Relaxed structures: KNbO3/La0.5Bi0.5LuO3 on PbSnO3(001)

Each layer is strained to the substrate's lattice, and an alloy is one ordered cell. In a superlattice, the layers' middles were held while the interfaces relaxed.

Bulk La0.5Bi0.5LuO3, strained in its (001) plane, started from a⁻a⁻c⁺ tilts (La0.5Bi0.5LuO3), relaxed in r2SCAN:
{"group": "P2_1/m", "cell": {"a": 5.759, "b": 8.547, "c": 5.759, "beta": 90.0}, "sites": [["Bi", "2e", 0.0139, 0.25, 0.5324], ["La", "2e", 0.4907, 0.25, 0.0422], ["Lu", "2a", 0, 0, 0], ["Lu", "2d", 0.5, 0, 0.5], ["O", "2e", 0.1117, 0.75, 0.0383], ["O", "2e", 0.3708, 0.75, 0.5383], ["O", "4f", 0.1889, 0.0745, 0.3111], ["O", "4f", 0.3215, 0.0516, 0.8183]]}

Bulk La0.5Bi0.5LuO3, strained in its (001) plane, started from a⁻a⁻c⁻ tilts (La0.5Bi0.5LuO3), relaxed in r2SCAN:
{"group": "Pmma", "cell": {"a": 8.642, "b": 5.759, "c": 5.759}, "sites": [["Bi", "2f", 0.25, 0.5, 0.0434], ["La", "2e", 0.25, 0, 0.4801], ["Lu", "2a", 0, 0, 0], ["Lu", "2d", 0, 0.5, 0.5], ["O", "2e", 0.25, 0, 0.8763], ["O", "2f", 0.25, 0.5, 0.63], ["O", "8l", 0.0797, 0.2502, 0.2505]]}

A superlattice of the two layers (6 Bi, 11 K, 7 La, 13 Lu, 11 Nb and 72 O atoms), relaxed in r2SCAN:
120
Lattice="5.759 0 0 0 5.759 0 0 0 49.6069" pbc="T T T"
O 4.736 4.038 0.006
O 0.123 0.014 1.898
K 0.071 2.839 2.047
K 2.925 5.725 2.037
O 2.747 2.869 2.085
O 4.313 1.44 3.946
O 4.312 4.296 3.941
O 1.415 1.386 4.016
Nb 3.074 2.864 3.953
O 1.403 4.339 4.009
Nb 0.185 5.744 4.002
K 0.048 2.873 5.985
O 2.864 2.876 5.971
K 2.93 5.752 5.982
O 5.728 5.751 5.951
Nb 0 0 7.937
O 1.44 1.44 7.936
O 4.319 1.44 7.939
Nb 2.88 2.88 7.937
O 1.44 4.319 7.936
O 4.319 4.319 7.939
O 0.002 0 9.922
K 2.879 0 9.922
K 0 2.88 9.922
O 2.877 2.879 9.922
Nb 0 0 11.906
O 1.44 1.44 11.908
O 4.319 1.44 11.905
Nb 2.88 2.88 11.906
O 1.44 4.319 11.908
O 4.319 4.319 11.905
K 2.88 0 13.891
O 5.757 0 13.891
K 0 2.879 13.891
O 2.882 2.88 13.891
Nb 0.173 0.005 15.88
O 1.395 1.423 15.853
O 4.279 1.471 15.898
Nb 3.041 2.885 15.881
O 1.399 4.345 15.856
O 4.27 4.302 15.904
K 2.901 0.057 17.825
K 0.05 2.928 17.842
O 2.761 2.854 17.854
O 0.039 5.747 17.862
O 4.29 1.403 19.73
O 4.311 4.307 19.703
Nb 2.906 3.088 19.846
Nb 5.703 0.178 19.863
O 1.413 1.4 20.021
O 1.522 4.383 20.008
O 3.153 2.784 21.722
O 5.368 5.673 21.745
K 0.024 3.022 21.844
La 2.829 0.282 21.97
O 1.31 1.591 23.448
O 1.937 4.707 23.56
Lu 2.857 2.865 23.994
Lu 0.096 5.734 24.008
O 3.983 1.016 24.22
O 4.703 3.946 24.615
La 2.98 5.532 26.039
O 0.677 0.159 26.12
Bi 5.703 2.709 26.099
O 2.163 3.114 26.109
O 4.689 3.969 27.592
O 3.933 1.057 27.742
Lu 0.02 0 28.237
Lu 2.899 2.884 28.238
O 1.859 4.7 28.704
O 1.112 1.785 28.88
La 2.83 0.242 30.381
O 3.637 2.653 30.374
Bi 0.095 3.068 30.37
O 5.118 5.538 30.373
O 1.088 1.792 31.875
O 1.852 4.712 32.071
Lu 0 0 32.512
Lu 2.88 2.88 32.512
O 3.907 1.047 32.954
O 4.671 3.967 33.149
O 0.643 0.221 34.649
Bi 5.679 2.693 34.649
O 2.136 3.1 34.649
La 2.933 5.516 34.649
O 4.671 3.967 36.149
O 3.907 1.047 36.345
Lu 0 0 36.786
Lu 2.88 2.88 36.786
O 1.852 4.712 37.227
O 1.088 1.792 37.423
La 2.826 0.243 38.923
O 3.623 2.659 38.923
Bi 0.08 3.066 38.923
O 5.116 5.538 38.923
O 1.091 1.789 40.411
O 1.843 4.711 40.605
Lu 0 0.008 41.053
Lu 2.873 2.882 41.052
O 3.908 1.056 41.508
O 4.66 3.981 41.703
O 0.649 0.222 43.176
Bi 5.659 2.719 43.2
O 2.115 3.111 43.17
La 2.939 5.518 43.202
O 4.667 3.975 44.707
O 3.89 1.033 44.935
Lu 0.026 0.036 45.289
Lu 2.82 2.874 45.302
O 1.86 4.735 45.724
O 1.113 1.767 45.991
La 2.802 0.245 47.406
O 3.526 2.735 47.4
O 5.232 5.477 47.448
Bi 5.701 3.165 47.565
O 1.156 1.527 49.092
O 1.601 4.604 49.093
Nb 5.693 0.001 49.579
O 4.123 1.053 49.556
Lu 2.886 2.909 49.551
